Relaxed structures: R-3m RbTbS2(0001) on F-43m BAs(111)B

6 cells of RbTbS2(0001) on 8 of BAs(111)B, with [1-100] along [10-1]; the film is strained by −3.9% and −3.9% in the plane and +2.6% along its normal. The learned potential PET-MAD placed the film on the substrate, for up to three pairs of terminations. DFT then relaxed up to 6 Å on each side of the interface, with the rest of the substrate held and the rest of the film rigid, and the same atoms of each slab alone.

The interface (64 As, 64 B, 18 Rb, 36 S and 18 Tb atoms), relaxed in r2SCAN+rVV10:
200
Lattice="6.7606 0 0 0 11.7097 0 0 0 61.44" pbc="T T F"
As 5.098 2.957 6.966
As 1.717 8.812 6.966
B 3.592 2.073 8.454
B 6.554 2.083 8.465
B 5.088 4.651 8.517
B 0.211 7.928 8.454
B 3.174 7.938 8.465
B 1.708 10.505 8.517
B 1.708 4.896 8.748
B 5.089 10.751 8.748
As 0.042 0.033 8.977
As 3.377 0.029 8.977
As 1.701 2.927 8.978
As 3.423 5.888 8.977
As 6.758 5.883 8.977
As 5.081 8.782 8.978
As 5.051 2.939 9.611
As 1.671 8.794 9.611
B 0.003 0.014 11.182
B 3.379 0.015 11.181
B 1.688 2.916 11.199
B 3.383 5.869 11.182
B 6.76 5.87 11.181
B 5.068 8.77 11.199
B 5.074 2.915 11.53
B 1.693 8.77 11.53
As 1.693 0.97 11.9
As 5.073 6.825 11.9
As 5.07 0.942 11.961
As 0.022 3.932 11.958
As 3.355 3.919 11.953
As 1.689 6.797 11.961
As 3.402 9.787 11.958
As 6.735 9.773 11.953
B 1.69 0.976 14.015
B 5.07 0.976 14.015
B 0 3.903 14.015
B 3.38 3.903 14.015
B 1.69 6.831 14.015
B 5.07 6.831 14.015
B 0 9.758 14.015
B 3.38 9.758 14.015
As 0 1.952 14.705
As 3.38 1.952 14.705
As 1.69 4.879 14.705
As 5.07 4.879 14.705
As 0 7.807 14.705
As 3.38 7.807 14.705
As 1.69 10.734 14.705
As 5.07 10.734 14.705
B 0 1.952 16.775
B 3.38 1.952 16.775
B 1.69 4.879 16.775
B 5.07 4.879 16.775
B 0 7.807 16.775
B 3.38 7.807 16.775
B 1.69 10.734 16.775
B 5.07 10.734 16.775
As 0 0 17.465
As 3.38 0 17.465
As 1.69 2.927 17.465
As 5.07 2.927 17.465
As 0 5.855 17.465
As 3.38 5.855 17.465
As 1.69 8.782 17.465
As 5.07 8.782 17.465
B 0 0 19.535
B 3.38 0 19.535
B 1.69 2.927 19.535
B 5.07 2.927 19.535
B 0 5.855 19.535
B 3.38 5.855 19.535
B 1.69 8.782 19.535
B 5.07 8.782 19.535
As 1.69 0.976 20.225
As 5.07 0.976 20.225
As 0 3.903 20.225
As 3.38 3.903 20.225
As 1.69 6.831 20.225
As 5.07 6.831 20.225
As 0 9.758 20.225
As 3.38 9.758 20.225
B 1.69 0.976 22.295
B 5.07 0.976 22.295
B 0 3.903 22.295
B 3.38 3.903 22.295
B 1.69 6.831 22.295
B 5.07 6.831 22.295
B 0 9.758 22.295
B 3.38 9.758 22.295
As 0 1.952 22.985
As 3.38 1.952 22.985
As 1.69 4.879 22.985
As 5.07 4.879 22.985
As 0 7.807 22.985
As 3.38 7.807 22.985
As 1.69 10.734 22.985
As 5.07 10.734 22.985
B 3.38 1.953 24.938
B 0.001 7.805 24.932
B -0.001 1.943 25.108
B 1.697 4.883 25.102
B 5.061 4.884 25.103
B 3.382 7.794 25.104
B 1.685 10.735 25.107
B 5.076 10.735 25.107
As 1.738 2.904 25.746
As 5.022 2.905 25.747
As 0 5.908 25.737
As 1.644 8.748 25.744
As 5.119 8.749 25.746
As 3.381 0.057 25.754
As 3.379 5.853 25.818
As 0 11.706 25.809
B 3.379 0.937 27.638
B 2.487 2.489 27.635
B 4.271 2.49 27.636
B 6.759 6.762 27.618
B 0.893 8.303 27.624
B 5.864 8.302 27.628
B 3.379 5.847 27.875
B 6.759 11.69 27.86
As 6.759 9.806 28.825
As 1.634 0.97 28.86
As 5.123 0.969 28.861
As 3.379 3.959 28.887
As 1.738 6.785 28.857
As 5.019 6.783 28.859
Rb 0.079 3.856 31.526
Rb 0.009 7.806 31.768
Rb 0.005 11.645 31.812
S 4.564 3.859 33.947
S 1.154 1.915 33.967
S 1.155 5.809 33.956
S 4.529 7.776 34.006
S 1.147 9.717 34.023
S 4.525 11.657 34.015
Tb 2.306 3.863 35.444
Tb 5.655 1.917 35.487
Tb 5.657 5.807 35.478
Tb 2.288 7.755 35.491
Tb 5.644 9.714 35.532
Tb 2.287 11.676 35.499
S 3.405 1.925 37.065
S 0.05 3.863 37.054
S 3.408 5.8 37.061
S 0.033 7.749 37.079
S 3.388 9.714 37.088
S 0.03 11.68 37.083
Rb 1.154 1.908 39.419
Rb 4.534 3.86 39.419
Rb 1.154 5.812 39.419
Rb 4.534 7.763 39.419
Rb 1.154 9.715 39.419
Rb 4.534 11.666 39.419
S 5.661 1.909 41.782
S 2.281 3.86 41.782
S 5.661 5.812 41.782
S 2.281 7.764 41.782
S 5.661 9.715 41.782
S 2.281 11.667 41.782
Tb 3.409 1.909 43.323
Tb 0.029 3.86 43.323
Tb 3.409 5.812 43.323
Tb 0.029 7.763 43.323
Tb 3.409 9.715 43.323
Tb 0.029 11.667 43.323
S 1.155 1.909 44.864
S 4.535 3.86 44.864
S 1.155 5.812 44.864
S 4.535 7.763 44.864
S 1.155 9.715 44.864
S 4.535 11.667 44.864
Rb 5.661 1.908 47.225
Rb 2.281 3.86 47.225
Rb 5.661 5.812 47.225
Rb 2.281 7.763 47.225
Rb 5.661 9.715 47.225
Rb 2.281 11.666 47.225
S 3.415 1.909 49.557
S 0.016 3.861 49.562
S 3.415 5.812 49.557
S 0.016 7.764 49.562
S 3.415 9.715 49.557
S 0.016 11.667 49.562
Tb 1.167 1.906 51.095
Tb 4.517 3.856 51.109
Tb 1.167 5.809 51.095
Tb 4.517 7.759 51.109
Tb 1.167 9.712 51.095
Tb 4.517 11.662 51.109
S 5.654 1.907 52.627
S 2.288 3.86 52.623
S 5.654 5.811 52.627
S 2.288 7.764 52.623
S 5.654 9.714 52.627
S 2.288 11.667 52.623
Rb 0.036 3.857 54.715
Rb 0.036 7.76 54.715
Rb 0.036 11.664 54.715

The strained slab of R-3m RbTbS2(0001) alone (18 Rb, 36 S and 18 Tb atoms), relaxed in r2SCAN+rVV10:
72
Lattice="6.7606 0 0 0 11.7097 0 0 0 35.84" pbc="T T F"
Rb 0.022 3.845 6.549
Rb 0.022 7.748 6.549
Rb 0.022 11.652 6.549
S 1.168 1.894 8.575
S 4.529 3.845 8.577
S 1.168 5.797 8.575
S 4.529 7.748 8.577
S 1.168 9.7 8.575
S 4.529 11.652 8.577
Tb 5.648 1.894 10.127
Tb 2.303 3.845 10.119
Tb 5.648 5.797 10.127
Tb 2.303 7.748 10.119
Tb 5.648 9.7 10.127
Tb 2.303 11.652 10.119
S 3.404 1.894 11.669
S 0.04 3.846 11.663
S 3.404 5.797 11.669
S 0.04 7.749 11.663
S 3.404 9.7 11.669
S 0.04 11.652 11.663
Rb 1.16 1.893 14.019
Rb 4.54 3.845 14.019
Rb 1.16 5.797 14.019
Rb 4.54 7.748 14.019
Rb 1.16 9.7 14.019
Rb 4.54 11.652 14.019
S 5.667 1.894 16.381
S 2.287 3.846 16.381
S 5.667 5.797 16.381
S 2.287 7.749 16.381
S 5.667 9.7 16.381
S 2.287 11.652 16.381
Tb 3.414 1.894 17.922
Tb 0.034 3.845 17.922
Tb 3.414 5.797 17.922
Tb 0.034 7.748 17.922
Tb 3.414 9.7 17.922
Tb 0.034 11.652 17.922
S 1.16 1.894 19.464
S 4.541 3.845 19.464
S 1.16 5.797 19.464
S 4.541 7.748 19.464
S 1.16 9.7 19.464
S 4.541 11.652 19.464
Rb 5.667 1.893 21.825
Rb 2.286 3.845 21.825
Rb 5.667 5.797 21.825
Rb 2.286 7.748 21.825
Rb 5.667 9.7 21.825
Rb 2.286 11.652 21.825
S 3.421 1.894 24.157
S 0.022 3.846 24.162
S 3.421 5.797 24.157
S 0.022 7.749 24.162
S 3.421 9.7 24.157
S 0.022 11.652 24.162
Tb 1.173 1.891 25.694
Tb 4.523 3.841 25.708
Tb 1.173 5.794 25.694
Tb 4.523 7.744 25.708
Tb 1.173 9.697 25.694
Tb 4.523 11.647 25.708
S 5.66 1.892 27.227
S 2.294 3.845 27.222
S 5.66 5.796 27.227
S 2.294 7.749 27.222
S 5.66 9.699 27.227
S 2.294 11.652 27.222
Rb 0.042 3.842 29.315
Rb 0.042 7.745 29.315
Rb 0.042 11.649 29.315

The interface (64 As, 64 B, 18 Rb, 36 S and 18 Tb atoms), relaxed in r2SCAN+rVV10:
200
Lattice="6.7606 0 0 0 11.7097 0 0 0 60.48" pbc="T T F"
B 1.694 1.057 7.303
B 0.07 3.866 7.301
B 3.316 3.871 7.304
B 5.074 6.912 7.303
B 3.451 9.72 7.301
B 6.696 9.726 7.304
As 3.495 1.893 7.443
As 6.648 1.885 7.445
As 1.692 5.016 7.443
As 0.115 7.748 7.443
As 3.268 7.74 7.445
As 5.073 10.87 7.443
As 5.074 4.883 7.504
As 1.694 10.738 7.504
B 3.39 1.949 9.593
B 6.756 1.949 9.592
B 1.693 4.89 9.592
B 5.074 4.881 9.65
B 0.009 7.804 9.593
B 3.376 7.804 9.592
B 1.694 10.736 9.65
B 5.074 10.744 9.592
As 3.387 0.005 10.298
As 6.76 0.005 10.299
As 1.693 2.931 10.284
As 5.073 2.926 10.298
As 0.007 5.86 10.298
As 3.38 5.86 10.299
As 1.693 8.781 10.298
As 5.073 8.786 10.284
B 0 0 12.356
B 3.38 0 12.356
B 1.69 2.927 12.356
B 5.07 2.927 12.356
B 0 5.855 12.356
B 3.38 5.855 12.356
B 1.69 8.782 12.356
B 5.07 8.782 12.356
As 1.69 0.976 13.046
As 5.07 0.976 13.046
As 0 3.903 13.046
As 3.38 3.903 13.046
As 1.69 6.831 13.046
As 5.07 6.831 13.046
As 0 9.758 13.046
As 3.38 9.758 13.046
B 1.69 0.976 15.116
B 5.07 0.976 15.116
B 0 3.903 15.116
B 3.38 3.903 15.116
B 1.69 6.831 15.116
B 5.07 6.831 15.116
B 0 9.758 15.116
B 3.38 9.758 15.116
As 0 1.952 15.806
As 3.38 1.952 15.806
As 1.69 4.879 15.806
As 5.07 4.879 15.806
As 0 7.807 15.806
As 3.38 7.807 15.806
As 1.69 10.734 15.806
As 5.07 10.734 15.806
B 0 1.952 17.876
B 3.38 1.952 17.876
B 1.69 4.879 17.876
B 5.07 4.879 17.876
B 0 7.807 17.876
B 3.38 7.807 17.876
B 1.69 10.734 17.876
B 5.07 10.734 17.876
As 0 0 18.566
As 3.38 0 18.566
As 1.69 2.927 18.566
As 5.07 2.927 18.566
As 0 5.855 18.566
As 3.38 5.855 18.566
As 1.69 8.782 18.566
As 5.07 8.782 18.566
B 0 0 20.636
B 3.38 0 20.636
B 1.69 2.927 20.636
B 5.07 2.927 20.636
B 0 5.855 20.636
B 3.38 5.855 20.636
B 1.69 8.782 20.636
B 5.07 8.782 20.636
As 1.69 0.976 21.326
As 5.07 0.976 21.326
As 0 3.903 21.326
As 3.38 3.903 21.326
As 1.69 6.831 21.326
As 5.07 6.831 21.326
As 0 9.758 21.326
As 3.38 9.758 21.326
B 1.71 0.966 23.387
B 5.052 0.964 23.387
B 0 3.93 23.386
B 3.381 3.903 23.421
B 1.709 6.821 23.39
B 5.052 6.82 23.39
B 0.001 9.783 23.382
B 3.381 9.754 23.423
As 0 1.956 23.955
As 0 7.811 23.961
As 3.382 1.95 24.115
As 1.687 4.882 24.122
As 5.073 4.881 24.126
As 3.381 7.8 24.126
As 1.687 10.735 24.117
As 5.076 10.733 24.12
B 0 1.962 25.91
B 6.76 7.817 25.917
B 3.385 1.855 26.21
B 1.71 4.931 26.219
B 5.053 4.928 26.226
B 3.382 7.705 26.228
B 1.711 10.786 26.208
B 5.058 10.78 26.213
As 0.003 0.044 26.878
As 1.676 2.924 26.881
As 5.085 2.926 26.904
As 0.001 5.899 26.889
As 1.681 8.788 26.901
As 5.081 8.786 26.915
As 3.38 5.813 27.094
As 3.387 11.675 27.055
B 0.001 1.958 27.624
B 0 7.818 27.626
Rb 2.949 3.686 30.333
Rb 2.923 7.592 30.329
Rb 2.807 11.487 30.431
S 4.018 1.73 32.54
S 0.65 3.678 32.517
S 4.03 5.637 32.521
S 0.646 7.593 32.523
S 4.017 9.539 32.543
S 0.614 11.489 32.572
Tb 5.167 3.685 34.037
Tb 1.759 5.635 34.045
Tb 5.165 7.586 34.04
Tb 1.751 1.737 34.07
Tb 1.75 9.534 34.073
Tb 5.148 11.49 34.068
S 6.262 1.74 35.629
S 2.907 3.69 35.617
S 6.273 5.634 35.615
S 2.905 7.579 35.619
S 6.261 9.531 35.631
S 2.891 11.491 35.634
Rb 4.019 1.732 37.975
Rb 0.639 3.683 37.975
Rb 4.019 5.635 37.975
Rb 0.639 7.587 37.975
Rb 4.019 9.538 37.975
Rb 0.639 11.49 37.975
S 1.766 1.732 40.337
S 5.146 3.684 40.337
S 1.766 5.636 40.337
S 5.146 7.587 40.337
S 1.766 9.539 40.337
S 5.146 11.49 40.337
Tb 6.274 1.732 41.878
Tb 2.894 3.684 41.878
Tb 6.274 5.635 41.878
Tb 2.894 7.587 41.878
Tb 6.274 9.539 41.878
Tb 2.894 11.49 41.878
S 4.02 1.732 43.42
S 0.64 3.684 43.42
S 4.02 5.635 43.42
S 0.64 7.587 43.42
S 4.02 9.539 43.42
S 0.64 11.49 43.42
Rb 1.766 1.732 45.781
Rb 5.146 3.683 45.781
Rb 1.766 5.635 45.781
Rb 5.146 7.587 45.781
Rb 1.766 9.538 45.781
Rb 5.146 11.49 45.781
S 6.281 1.732 48.113
S 2.882 3.684 48.118
S 6.281 5.635 48.113
S 2.882 7.587 48.118
S 6.281 9.539 48.113
S 2.882 11.491 48.118
Tb 4.033 1.729 49.651
Tb 0.622 3.679 49.664
Tb 4.033 5.633 49.651
Tb 0.622 7.583 49.664
Tb 4.033 9.536 49.651
Tb 0.622 11.486 49.664
S 1.759 1.731 51.183
S 5.154 3.684 51.178
S 1.759 5.634 51.183
S 5.154 7.587 51.178
S 1.759 9.537 51.183
S 5.154 11.49 51.178
Rb 2.902 3.681 53.271
Rb 2.902 7.584 53.271
Rb 2.902 11.487 53.271
